Relaxed structures: amorphous Hf71La29 oxynitride with 44% N

A learned potential made each cell by melting and quenching, and DFT then relaxed it at 0 K.

A cell of the glass, with its volume free (Hf29La11N27O34), relaxed in r2SCAN+rVV10:
101
Lattice="11.231 0 0 0 11.231 0 0 0 11.231" pbc="T T T"
Hf 0.469 2.167 0.52
Hf 2.532 6.871 0.526
La 11.185 9.553 0.481
N 7.002 1.092 0.596
N 10.247 3.636 0.691
N 2.17 0.137 0.988
Hf 5.852 6.381 0.955
Hf 3.57 9.678 1.023
N 2.031 3.345 1.329
N 5.585 3.172 1.501
N 7.848 5.244 1.454
O 6.972 8.161 1.485
N 4.296 7.685 1.564
Hf 0.333 5.094 1.681
O 1.874 8.668 1.671
N 5.243 10.538 1.687
N 10.858 7.034 1.818
La 8.976 1.434 1.866
O 9.212 9.998 1.957
Hf 3.8 3.823 2.243
N 2.077 6.074 2.427
Hf 5.644 1.199 2.488
O 0.149 1.456 2.469
La 8.784 7.165 2.71
N 5.365 5.455 2.81
Hf 7.032 4.349 3.022
Hf 1.808 0.521 3.055
O 3.759 1.802 3.059
Hf 6.121 9.274 3.088
Hf 0.927 7.838 3.304
O 0.51 10.076 3.342
O 7.166 2.397 3.471
Hf 3.827 6.64 3.469
O 10.975 4.438 3.645
Hf 9.707 9.962 3.903
O 6.165 11.13 4.017
O 9.011 0.581 4.067
N 3.336 4.479 4.16
O 7.829 8.953 4.249
Hf 1.472 3.79 4.412
O 7.825 5.69 4.409
N 5.026 8.155 4.352
N 10.5 7.989 4.635
O 1.322 1.776 4.769
N 2.384 7.549 4.896
O 2.824 10.799 4.856
La 10.091 1.887 5.525
Hf 3.708 9.095 5.576
La 4.799 3.703 5.718
La 6.778 7.242 5.98
La 10.01 5.524 6.131
O 9.667 10.436 6.082
La 7.241 11.185 6.092
O 8.838 3.62 6.179
N 1.144 4.664 6.156
Hf 2.099 0.619 6.518
O 4.448 5.815 6.525
Hf 10.627 8.678 6.538
O 5.532 9.67 6.453
Hf 2.401 6.409 6.623
O 6.223 2.051 6.722
N 3.183 2.418 6.983
O 0.927 10.07 7.038
O 0.431 1.604 7.284
N 8.962 7.645 7.265
O 7.147 5.257 7.448
N 3.501 8.17 7.535
O 8.702 1.484 7.61
N 0.758 7.343 7.588
Hf 7.594 3.256 7.795
Hf 1.314 3.413 7.888
N 3.328 11.12 8.055
Hf 4.716 1.569 8.218
O 10.872 4.501 8.386
Hf 4.875 9.591 8.438
O 2.493 4.969 8.642
Hf 1.866 8.978 8.61
O 6.116 0.015 8.692
O 5.663 3.433 8.745
O 6.355 8.162 8.72
La 5.171 5.824 8.837
La 10.244 0.383 8.9
Hf 8.304 7.652 9.17
Hf 0.427 6.208 9.403
O 0.966 10.539 9.681
N 1.422 2.304 9.858
O 7.919 3.353 9.898
O 8.96 9.387 9.893
O 9.73 6.418 10.078
Hf 2.634 0.497 10.177
N 4.2 1.912 10.233
N 1.376 7.884 10.279
N 3.898 9.718 10.29
O 7.065 6.227 10.353
Hf 2.724 3.916 10.601
Hf 6.063 2.631 10.884
Hf 8.821 4.791 10.959
N 1.283 5.324 11.019
La 6.857 10.219 11.05
O 10.313 0.691 11.194
N 4.196 5.359 11.163

A cell of the glass, with its volume free (Hf27La12N26O33), relaxed in r2SCAN+rVV10:
98
Lattice="11.2925 0 0 0 11.2925 0 0 0 11.2925" pbc="T T T"
Hf 0.063 6.552 0.048
N 3.618 3.002 0.102
N 5.582 5.309 0.223
N 1.082 4.714 0.333
La 8.056 6.677 0.418
Hf 10.51 3.466 0.483
Hf 9.143 10.032 0.466
Hf 7.738 2.087 0.644
Hf 4.389 1.035 0.698
Hf 3.037 9.11 0.835
O 4.423 7.57 1.012
N 7.422 9.046 0.966
O 4.914 10.273 1.195
La 0.788 0.339 1.269
O 9.543 1.294 1.28
N 8.661 3.855 1.499
N 6.119 1.716 1.739
Hf 2.295 3.414 1.69
O 10.572 6.533 1.899
Hf 4.789 5.947 2.033
N 10.331 10.168 2.092
O 2.867 1.464 2.245
O 0.319 2.994 2.288
N 2.06 9.798 2.462
O 6.728 6.253 2.601
N 3.28 4.736 2.829
La 6.215 9.022 2.923
Hf 7.538 4.448 3.105
La 0.249 8.415 3.068
Hf 9.323 0.347 3.177
La 10.815 4.741 3.75
O 4.222 7.226 3.817
N 7.822 10.524 3.856
O 8.55 2.12 4.118
La 2.955 11.177 4.095
La 6.275 1.456 4.2
O 6.131 3.787 4.32
O 8.621 5.148 4.531
O 1.163 6.43 4.49
Hf 3.039 5.648 4.61
O 5.105 10.487 4.703
O 10.283 0.081 4.876
O 10.134 8.42 5.014
O 1.683 9.572 5.541
Hf 8.765 9.788 5.553
N 10.815 3.44 5.698
N 2.363 1.29 6.017
Hf 9.57 1.83 5.977
O 4.8 5.871 6.044
La 4.166 8.308 6.021
N 2.581 4.3 6.059
N 6.971 8.783 6.279
La 6.925 4.844 6.373
La 0.427 7.612 6.51
O 8.139 0.209 6.556
Hf 1.198 2.956 6.638
N 5.758 1.494 6.723
Hf 5.975 10.713 6.737
Hf 1.336 11.015 6.981
O 8.431 3.042 7.258
N 2.669 7.059 7.262
N 10.961 0.947 7.356
Hf 3.881 1.583 7.441
N 4.015 10.635 7.354
Hf 3.631 5.212 7.588
O 8.314 6.287 7.687
O 9.589 9.055 7.76
Hf 7.747 8.189 8.116
La 9.852 4.593 8.475
N 1.399 9.466 8.464
N 3.736 3.31 8.621
N 0.662 3.436 8.592
O 6.834 10.177 8.624
O 2.051 0.839 8.718
La 7.621 1.225 8.717
O 5.478 5.376 8.72
O 0.187 6.981 9.009
Hf 0.035 1.45 9.305
Hf 2.213 7.688 9.27
Hf 10.825 9.102 9.372
Hf 3.366 10.615 9.357
O 3.038 5.74 9.67
N 6.704 7.833 9.902
N 3.975 8.721 9.946
O 9.685 2.489 10.045
Hf 2.115 3.762 10.016
N 4.973 0.454 10.064
O 6.929 2.888 10.226
Hf 5.17 3.773 10.172
Hf 5.019 6.82 10.221
O 10.682 10.933 10.315
O 9.837 5.2 10.705
Hf 6.2 9.873 10.677
O 7.746 0.105 10.888
N 9.76 8.246 10.86
O 0.923 2.186 11.044
N 1.462 8.041 11.274
O 2.624 10.975 11.28

A cell of the glass, with its volume free (Hf29La11N27O34), relaxed in r2SCAN+rVV10:
101
Lattice="11.2625 0 0 0 11.2625 0 0 0 11.2625" pbc="T T T"
O 5.192 8.871 0.308
N 1.524 6.816 0.444
N 8.286 10.09 0.434
N 7.832 4.997 0.531
N 4.586 6.363 0.569
La 8.898 7.067 0.645
N 8.406 2.225 0.849
O 5.346 0.011 1.049
La 1.759 0.636 1.028
Hf 3.228 7.84 1.067
Hf 9.175 0.451 1.572
O 1.496 2.817 1.79
Hf 6.604 9.783 1.788
O 11.081 10.863 1.865
Hf 8.708 3.957 2.026
N 10.676 4.854 1.951
O 10.649 8.023 2.121
La 5.909 1.915 2.194
O 4.372 3.833 2.218
O 7.287 7.888 2.187
O 2.256 9.658 2.44
Hf 0.72 6.455 2.47
La 5.89 5.79 2.61
O 2.744 6.985 2.76
N 7.678 0.009 2.942
N 3.583 1.095 3.153
N 9.857 1.948 3.172
Hf 0.147 3.369 3.248
O 7.13 3.749 3.276
O 5.089 9.343 3.255
O 8.59 5.708 3.419
Hf 0.368 9.635 3.523
Hf 3.138 3.078 3.637
Hf 3.465 10.483 3.835
N 1.629 4.791 3.938
La 8.942 7.921 4.096
Hf 8.87 0.815 4.517
N 0.535 7.561 4.506
N 4.8 6.347 4.665
Hf 2.754 6.472 4.724
N 10.058 10.298 4.748
O 1.265 2.325 4.793
O 1.603 10.737 4.759
O 10.377 4.189 4.947
Hf 8.348 4.387 5.028
Hf 5.233 8.275 5.116
N 4.369 3.133 5.208
O 3.163 8.482 5.174
O 7.743 2.37 5.285
O 7.203 8.782 5.253
O 4.582 10.591 5.81
O 7.336 5.909 5.883
Hf 0.667 0.875 6.072
Hf 0.81 4.177 6.103
Hf 4.22 1.482 6.352
N 2.56 5.439 6.554
Hf 0.184 7.536 6.554
N 9.53 7.879 6.602
N 9.681 0.95 6.715
La 5.023 4.841 6.787
O 8.726 4.057 7.05
O 0.363 9.625 7.047
Hf 9.661 10.065 7.017
Hf 7.513 7.592 7.074
N 2.402 0.625 7.212
N 5.487 8.052 7.176
La 2.708 9.532 7.208
N 6.059 1.06 7.264
Hf 7.849 2.195 7.316
N 0.557 2.558 7.459
N 0.06 5.599 7.46
Hf 5.868 10.223 7.629
N 4.005 2.749 8.035
N 7.775 9.62 8.021
O 1.54 7.739 8.447
Hf 9.529 5.398 8.476
Hf 2.105 5.802 8.463
O 6.665 3.464 8.585
Hf 2.173 2.041 8.781
O 7.698 6.495 8.787
Hf 10.382 1.734 8.878
O 4.34 9.547 8.898
O 4.075 5.785 8.983
O 10.098 10.675 9.059
Hf 5.43 1.899 9.182
N 8.26 1.475 9.304
N 9.75 3.716 9.586
O 2.005 4.111 9.601
O 6.058 11.119 9.61
La 5.564 7.302 9.779
Hf 8.166 10.768 9.757
O 10.287 6.634 10.024
O 3.559 1.113 10.25
N 0.626 1.633 10.257
La 0.459 8.523 10.42
Hf 7.811 3.317 10.476
Hf 4.365 10.505 10.693
O 5.763 2.849 11.003
La 0.229 4.076 11.091
O 2.547 9.58 11.067
La 3.86 4.359 11.208

A cell of the glass, with its volume free (Hf27La12N26O33), relaxed in r2SCAN+rVV10:
98
Lattice="11.303 0 0 0 11.303 0 0 0 11.303" pbc="T T T"
Hf 9.418 3.472 0.432
Hf 0.724 8.586 0.644
La 5.852 7.527 0.653
N 8.04 10.267 0.776
Hf 3.404 0.511 0.951
O 10.086 7.575 1.108
N 0.107 4.303 1.191
O 5.504 5.247 1.184
N 1.423 1.02 1.282
N 4.49 2.112 1.355
N 4.964 10.411 1.432
La 3.449 4.25 1.54
O 10.937 10.144 1.535
O 9.919 1.892 1.609
O 8.697 4.768 1.788
N 2.039 9.182 2.023
Hf 9.249 9.117 2.241
Hf 0.522 2.5 2.278
La 6.749 3.905 2.524
O 7.399 8.262 2.476
Hf 6.757 10.51 2.516
O 4.603 7.48 2.607
O 6.745 1.245 3.014
La 10.354 5.699 2.989
Hf 3.851 9.301 2.952
Hf 1.131 10.87 2.973
O 1.81 3.759 3.232
O 10.55 8.107 3.499
N 3.123 0.067 3.572
Hf 4.751 1.414 3.588
O 8.659 10.5 3.628
O 0.153 1.246 3.786
O 4.581 3.364 3.822
N 5.748 9.802 4.164
La 9.199 1.418 4.319
O 7.223 5.376 4.254
O 9.495 3.845 4.393
La 6.014 7.297 4.413
O 3.255 8.786 4.911
O 0.76 10.165 4.874
La 2.702 4.154 5.313
Hf 0.027 8.222 5.28
N 5.038 0.863 5.599
N 1.231 6.584 5.627
N 4.158 6.023 5.659
N 9.798 6.659 5.727
Hf 8.554 4.951 5.814
Hf 3.511 10.669 5.802
Hf 6.471 10.561 5.921
N 7.726 0.928 6.44
O 10.43 1.152 6.4
Hf 2.957 7.518 6.557
O 2.396 0.789 6.814
O 6.922 3.981 6.784
Hf 0.687 11.046 6.759
Hf 6.059 2.148 6.854
O 4.339 3.43 6.868
N 10.522 9.356 7.006
N 7.111 6.629 7.097
N 4.965 9.745 7.055
Hf 5.297 5.39 7.173
Hf 0.186 5.674 7.231
Hf 8.994 7.76 7.264
N 7.775 9.529 7.33
N 2.007 9.422 7.38
N 9.668 4.203 7.469
N 1.224 3.813 7.604
Hf 9.089 11.151 7.563
Hf 10.902 2.675 7.986
N 4.461 7.217 8.13
Hf 6.197 8.305 8.167
N 1.748 6.764 8.316
N 10.4 6.976 8.493
O 11.139 0.352 8.552
Hf 0.524 8.539 8.679
O 5.7 1.908 8.761
La 3.285 2.742 8.838
O 4.733 4.779 9.094
La 7.714 4.629 9.153
O 8.473 0.234 9.448
La 3.626 9.774 9.358
Hf 3.29 6.25 9.564
N 7.731 7.536 9.822
O 6.03 9.677 9.824
N 10.908 2.765 10.087
O 10.137 9.19 10.101
Hf 8.082 9.66 10.2
O 3.655 0.639 10.258
O 1.382 9.586 10.327
N 9.555 5.065 10.399
O 2.528 4.486 10.546
Hf 9.662 7.038 10.451
Hf 0.461 4.676 10.591
La 6.289 1.072 10.814
O 0.649 6.836 10.829
O 3.753 7.669 10.835
La 10.826 0.407 10.895
O 7.57 2.987 11.05

A cell of the glass, with its volume free (Hf27La11N25O33), relaxed in r2SCAN+rVV10:
96
Lattice="11.0944 0 0 0 11.0944 0 0 0 11.0944" pbc="T T T"
N 2.957 4.269 -0.001
O 1.041 6.732 0.039
Hf 10.153 8.772 0.318
Hf 4.659 5.282 0.72
N 9.385 6.72 0.748
La 2.404 8.913 0.724
La 10.403 2.682 0.801
O 5.555 3.401 1.045
N 8.543 9.77 0.981
La 6.212 8.803 1.249
O 8.533 1.463 1.371
O 6.444 6.145 1.45
Hf 5.188 1.479 1.898
O 3.16 1.607 1.918
N 0.651 4.226 2.059
Hf 0.372 6.226 2.098
N 0.061 8.449 2.086
Hf 2.582 3.613 2.282
O 4.249 8.315 2.459
N 5.706 10.759 2.634
N 4.024 5.07 2.681
O 2.269 10.049 2.83
Hf 9.112 7.716 2.89
O 10.884 1.416 2.979
La 8.67 0.384 3.254
O 7.202 7.871 3.503
Hf 1.746 0.875 3.581
O 5.465 2.534 3.564
La 6.721 4.502 3.621
N 1.721 6.839 3.554
Hf 3.72 6.82 3.616
N 9.925 6.095 3.674
Hf 4.289 10.005 3.922
Hf 0.94 8.786 4.023
N 2.086 2.842 4.133
O 9.77 9.26 4.114
O 8.387 2.795 4.317
La 10.809 3.581 4.288
N 3.397 0.452 4.888
O 0.689 10.762 4.97
O 2.969 8.664 5.058
O 4.946 6.515 5.214
O 5.752 9.535 5.306
La 4.178 2.524 5.504
Hf 6.682 7.697 5.468
O 7.63 5.956 5.696
O 6.226 3.756 5.797
O 8.481 0.368 5.94
O 0.803 4.796 6.026
Hf 10.004 9.94 6.11
N 0.335 8.218 6.216
Hf 7.749 2.42 6.262
La 9.813 6.297 6.324
La 2.321 6.609 6.449
O 6.07 1.176 6.452
N 8.289 8.74 6.625
Hf 6.703 10.466 6.84
La 2.409 10.567 6.779
N 9.651 3.334 7.013
La 6.075 5.267 7.628
O 6.142 7.739 7.597
Hf 0.567 3.666 7.699
N 11.082 10.431 7.743
O 4.738 10.054 7.845
N 1.391 1.806 8.1
N 3.882 6.382 8.236
N 7.054 2.979 8.341
O 2.445 4.193 8.422
N 0.74 6.369 8.403
Hf 0.519 8.571 8.429
Hf 7.919 8.342 8.706
O 2.54 8.712 8.652
N 8.535 5.753 8.909
Hf 8.888 3.438 8.968
Hf 4.59 8.088 8.991
N 7.202 10.329 8.984
Hf 0.201 0.616 9.334
N 4.391 1.88 9.342
N 9.842 8.154 9.408
Hf 5.212 0.009 9.549
O 10.889 4.072 9.653
Hf 2.466 5.83 9.694
N 9.531 1.474 9.801
Hf 2.593 2.641 9.769
Hf 10.414 6.124 9.875
O 5.819 4.972 10.06
O 6.586 7.638 10.149
Hf 6.032 2.892 10.164
O 0.579 9.865 10.441
O 4.421 9.655 10.658
Hf 8.137 0.297 10.796
O 1.225 1.589 10.863
Hf 7.61 5.824 10.901
O 3.834 7.022 10.859
O 8.171 3.864 10.956
N 6.258 0.98 11.081

A cell of the glass, with its volume free (Hf29La11N27O34), relaxed in r2SCAN+rVV10:
101
Lattice="11.3785 0 0 0 11.3785 0 0 0 11.3785" pbc="T T T"
N 9.254 5.271 0.081
O 1.375 9.006 0.246
N 5.252 7.416 0.281
O 0.721 0.632 0.368
Hf 6.471 1.46 0.399
Hf 4.65 3.902 0.457
N 8.078 0.181 0.781
O 0.512 3.961 0.75
N 6.646 3.379 0.994
Hf 8.937 9.607 0.971
Hf 10.185 0.788 1.226
O 2.912 3.25 1.158
La 7.45 6.571 1.201
N 5.025 0.253 1.303
N 2.082 6.17 1.41
Hf 9.984 3.941 1.515
La 2.649 0.963 1.635
O 10.381 7.953 1.615
Hf 4.061 7.012 1.843
Hf 1.115 7.935 1.859
N 4.857 4.96 2.418
O 2.981 8.654 2.434
O 7.908 8.691 2.517
N 10.086 10.529 2.562
Hf 1.708 4.361 2.685
N 9.802 2.107 2.779
O 8.401 4.827 2.783
Hf 6.616 3.848 2.967
Hf 5.397 0.291 3.322
N 11.066 4.586 3.332
N 1.446 2.365 3.511
N 5.308 7.372 3.483
Hf 10.037 8.699 3.652
N 6.419 1.994 3.827
N 3.507 0.47 3.912
La 8.536 0.311 4.032
N 0.627 8.183 3.979
N 2.478 5.389 4.259
Hf 6.856 8.339 4.262
Hf 10.963 2.673 4.413
O 8.695 7.177 4.419
Hf 9.547 5.346 4.484
Hf 4.535 5.728 4.485
N 6.342 10.296 4.493
La 3.008 9.609 4.781
N 6.302 4.678 5.039
Hf 2.469 1.763 5.147
O 9.273 9.734 5.257
Hf 1.394 6.757 5.351
O 10.186 1.105 5.62
Hf 5.861 2.781 5.728
O 3.886 3.098 5.652
O 3.561 7.286 5.675
N 9.463 3.763 5.814
O 10.897 6.057 5.851
O 1.877 0.043 6.089
O 0.88 3.116 6.253
O 6.47 7.859 6.258
O 1.456 8.504 6.666
N 7.035 1.368 6.759
La 11.134 10.398 6.873
N 4.268 10.01 7.03
La 6.855 10.324 7.05
Hf 9.018 1.938 7.082
La 7.169 5.655 7.196
Hf 11.032 4.472 7.271
Hf 4.619 8.031 7.299
O 1.494 5.848 7.355
O 5.884 3.562 7.685
O 4.888 5.951 7.736
La 3.333 4.126 7.887
O 9.138 0.012 7.995
O 3.828 1.65 8.045
Hf 2.917 11.289 8.049
N 9.973 3.071 8.498
O 9.385 5.587 8.454
Hf 1.552 7.54 8.465
N 0.893 0.181 8.636
Hf 5.897 1.789 8.76
O 5.976 8.186 8.88
O 0.068 8.847 8.939
O 3.412 7.765 9.02
O 1.37 3.999 9.193
N 6.474 11.182 9.42
La 0.317 2.148 9.832
N 7.623 2.169 9.815
O 6.9 5.344 9.789
Hf 5.216 6.47 9.823
Hf 8.421 0.251 9.911
Hf 8.628 4.025 9.955
O 3.015 10.629 9.965
O 0.789 6.51 10.054
La 9.92 7.22 10.113
Hf 0.688 10.329 10.335
N 3.779 5.038 10.358
O 4.923 2.272 10.554
La 4.993 9.726 10.696
N 10.069 10.538 10.817
Hf 1.776 5.091 10.989
O 8.12 8.214 11.129
O 9.787 2.485 11.359
